Relaxed surfaces of GaAlTe2 (R3m)

Miller indices refer to the conventional cell with roughly a = 4.1 Å, c = 25.1 Å. A slab's termination, or an adsorbate's site, needn't be the most stable one. Unless it was free, the lattice is the bulk crystal's, which may come from another functional.

A (0001) slab (2 Al, 2 Ga and 4 Te atoms), relaxed in r2SCAN+rVV10 with the first 4 atoms held:
8
Lattice="4.0741 0 0 -2.0371 3.5283 0 0 0 27.8059" pbc="T T F"
Al 2.037 1.176 10.879
Te 0 0 12.135
Te 0 2.352 15.671
Ga 0 0 16.943
Te 0 0 7.138
Ga 2.037 1.176 8.403
Al 0 0 19.419
Te 0 2.352 20.68

A (11-20) slab (7 Al, 7 Ga and 14 Te atoms), relaxed in r2SCAN+rVV10:
28
Lattice="7.0566 0 0 2.3522 8.5411 0 0 0 26.4823" pbc="T T F"
Te 2.39 3.774 6.934
Te 4.766 7.197 7.032
Al 7.505 2.45 7.802
Ga 2.778 8.507 7.812
Al 3.416 2.537 9.015
Ga 3.429 0.037 9.06
Te 5.763 3.842 9.162
Te 8.088 7.187 9.218
Ga 6.965 0.023 11.208
Al 6.958 2.518 11.193
Te 2.283 3.721 11.175
Te 4.635 7.334 11.187
Ga 3.439 0.035 13.241
Al 3.441 2.504 13.241
Te 5.799 3.767 13.241
Te 8.148 7.292 13.241
Ga 6.965 0.023 15.274
Al 6.958 2.518 15.289
Te 2.283 3.721 15.308
Te 4.635 7.334 15.295
Te 5.763 3.842 17.32
Te 8.088 7.187 17.264
Ga 3.429 0.037 17.422
Al 3.416 2.537 17.467
Al 7.505 2.45 18.68
Ga 2.778 8.507 18.67
Te 2.39 3.774 19.549
Te 4.766 7.197 19.45

A (1 0 -1 10) slab (7 Al, 7 Ga and 14 Te atoms), relaxed in r2SCAN+rVV10 with the first 10 atoms held:
28
Lattice="4.0741 0 0 0 14.5351 0 0 0 28.676" pbc="T T F"
Ga 0 11.951 11.533
Al 2.037 1.726 11.601
Te 2.037 6.27 13.35
Te 2.037 12.155 13.253
Ga 2.037 0.27 13.606
Al 0 4.581 13.675
Te 0 0.475 15.326
Te 0 9.125 15.423
Ga 0 3.125 15.679
Al 2.037 7.436 15.748
Te 0 12.116 7.094
Ga 0 8.063 7.521
Al 2.037 10.462 7.706
Te 2.037 6.569 8.718
Te 2.037 0.517 9.192
Al 0 13.358 9.482
Ga 2.037 9.035 9.732
Te 0 3.414 11.25
Te 0 9.26 11.398
Te 2.037 3.323 17.388
Ga 2.037 5.981 17.768
Al 0 10.327 17.797
Te 2.037 12.009 17.822
Te 0 6.173 19.485
Ga 0 8.823 19.758
Al 2.037 11.942 20.562
Te 2.037 9.388 21.381
Te 0 13.265 21.403

A (0 1 -1 11) slab (7 Al, 7 Ga and 14 Te atoms), relaxed in r2SCAN+rVV10 with the first 10 atoms held:
28
Lattice="4.0741 0 0 2.0371 15.5022 0 0 0 28.1564" pbc="T T F"
Ga 2.037 4.513 11.431
Al 4.074 8.823 11.555
Te 4.074 15.389 12.962
Te 2.037 8.533 13.251
Ga 4.074 1.569 13.375
Al 2.037 5.878 13.499
Te 2.037 12.444 14.906
Te 4.074 5.588 15.195
Ga 4.074 14.126 15.319
Al 4.074 2.934 15.443
Te 4.074 8.807 7.131
Al 4.074 12.881 7.773
Ga 2.037 10.337 7.949
Te 2.037 14.388 8.975
Te 2.037 5.783 9.055
Ga 4.074 7.448 9.481
Al 2.037 11.916 9.863
Te 4.074 2.838 11
Te 4.074 11.52 11.5
Te 2.037 2.615 17.132
Te 4.074 9.486 17.05
Ga 2.037 11.19 17.24
Al 4.074 15.444 17.431
Te 2.037 15.147 19.128
Al 2.037 12.469 19.343
Ga 4.074 9.203 19.722
Te 2.037 7.875 20.541
Te 4.074 11.715 20.841
